Relaxed structures: I-42d CuGaS2(110) on I-42d CuAlS2(110)

1 cell of CuGaS2(110) on 1 of CuAlS2(110), with [1-11] along [1-11]; the film is strained by −0.1% and −0.5% in the plane and +0.3% along its normal. The learned potential PET-MAD placed the film on the substrate, for up to three pairs of terminations. DFT then relaxed up to 6 Å on each side of the interface, with the rest of the substrate held and the rest of the film rigid, and the same atoms of each slab alone.

The interface (10 Al, 22 Cu, 12 Ga and 44 S atoms), relaxed in r2SCAN+rVV10:
88
Lattice="6.4192 0 0 -2.0808 6.0726 0 0 0 53.76" pbc="T T F"
S -0.998 5.329 6.881
S 3.221 2.352 7.254
Cu 2.865 0.174 7.792
Al 5.089 3.421 7.803
Cu -1.885 5.835 8.902
S 0.036 2.184 9.062
Al 2.129 3.019 9.083
S 2.254 5.283 9.154
Al 3.233 0.011 10.949
S 3.211 2.269 10.949
Cu 5.379 3.022 10.909
S -0.983 5.323 10.978
Al 0 0 12.821
S 0.008 2.257 12.846
Cu 2.169 3.036 12.821
S 2.205 5.333 12.797
Cu 3.21 0 14.687
S 3.246 2.297 14.712
Al -1.04 3.036 14.687
S -1.033 5.293 14.663
S 0.036 2.297 16.528
Cu 0 0 16.553
Al 2.169 3.036 16.553
S 2.177 5.293 16.578
Al 3.21 0 18.419
S 3.217 2.257 18.394
Cu -1.04 3.036 18.419
S -1.004 5.333 18.443
Al -0.001 0.005 20.28
S 0.012 2.263 20.3
Cu 2.172 3.032 20.277
S 2.207 5.327 20.258
Al -1.041 3.038 22.141
S -1.025 5.298 22.116
Cu 1.136 6.07 22.14
S 3.246 2.294 22.163
Cu 0.008 0.001 23.997
S 0.036 2.296 23.981
Al 2.17 3.038 24.005
S 2.197 5.297 24.008
Ga 3.215 0.002 25.874
S 3.227 2.285 25.853
Cu -1.033 3.039 25.869
S -1.019 5.317 25.868
Ga 0.006 0.002 27.748
S 0.028 2.284 27.74
Cu 2.18 3.032 27.74
S 2.193 5.312 27.748
Cu 3.223 0.001 29.619
S 3.24 2.279 29.616
Ga -1.028 3.039 29.619
S -1.01 5.322 29.623
Cu 0.01 0.001 31.495
S 0.028 2.28 31.5
Ga 2.185 3.033 31.496
S 2.196 5.317 31.491
S 3.238 2.281 33.381
Cu -1.029 3.038 33.375
S -1.012 5.318 33.373
Ga 1.145 6.07 33.377
S 0.027 2.281 35.254
Cu 2.179 3.037 35.258
S 2.197 5.317 35.262
Ga -2.064 6.07 35.259
Cu 3.221 0.002 37.138
S 3.238 2.282 37.136
Ga -1.024 3.034 37.14
S -1.012 5.317 37.144
Cu 0.01 0.001 39.02
S 0.028 2.28 39.025
Ga 2.185 3.033 39.022
S 2.196 5.317 39.017
S 3.238 2.281 40.907
Cu -1.029 3.038 40.9
S -1.012 5.318 40.899
Ga 1.145 6.07 40.903
Ga 0.034 0.01 42.781
S 0.007 2.291 42.775
Cu 2.162 3.034 42.791
S 2.213 5.319 42.799
S -0.952 5.316 44.631
S 3.21 2.197 44.657
Ga 5.325 3.033 44.662
Cu 1.309 5.898 44.847
Cu 6.087 0.181 46.013
Ga 1.882 3.41 46.021
S -0.028 2.349 46.541
S 2.19 5.369 46.879

The strained slab of I-42d CuGaS2(110) alone (12 Cu, 12 Ga and 24 S atoms), relaxed in r2SCAN+rVV10:
48
Lattice="6.4192 0 0 -2.0808 6.0726 0 0 0 34.56" pbc="T T F"
S 3.238 2.339 6.597
S -1.059 5.381 6.924
Ga 2.938 0.369 7.444
Cu 5.062 3.209 7.446
Cu 2.336 2.874 8.615
S 2.177 5.23 8.817
Ga 4.296 6.065 8.807
S 0.088 2.279 8.852
S 3.252 2.283 10.677
Ga -1.01 3.052 10.703
S -1.031 5.332 10.7
Cu 1.132 6.062 10.681
Cu 0.01 0.001 12.574
S 0.028 2.28 12.579
Ga 2.185 3.033 12.575
S 2.196 5.317 12.57
S 3.238 2.281 14.46
Cu -1.029 3.038 14.454
S -1.012 5.318 14.452
Ga 1.145 6.07 14.456
S 0.027 2.281 16.333
Cu 2.179 3.037 16.337
S 2.197 5.317 16.341
Ga -2.064 6.07 16.338
Cu 3.221 0.002 18.217
S 3.238 2.282 18.215
Ga -1.024 3.034 18.219
S -1.012 5.317 18.223
Cu 0.01 0.001 20.099
S 0.028 2.28 20.104
Ga 2.185 3.033 20.101
S 2.196 5.317 20.096
S 3.238 2.281 21.986
Cu -1.029 3.038 21.98
S -1.012 5.318 21.978
Ga 1.145 6.07 21.982
Ga 0.034 0.01 23.86
S 0.007 2.291 23.854
Cu 2.162 3.034 23.87
S 2.213 5.319 23.878
S 3.21 2.197 25.736
Ga 5.325 3.033 25.741
S -0.952 5.316 25.71
Cu 1.309 5.898 25.927
Cu 6.087 0.181 27.092
Ga 1.882 3.41 27.1
S -0.028 2.349 27.62
S 2.19 5.369 27.958
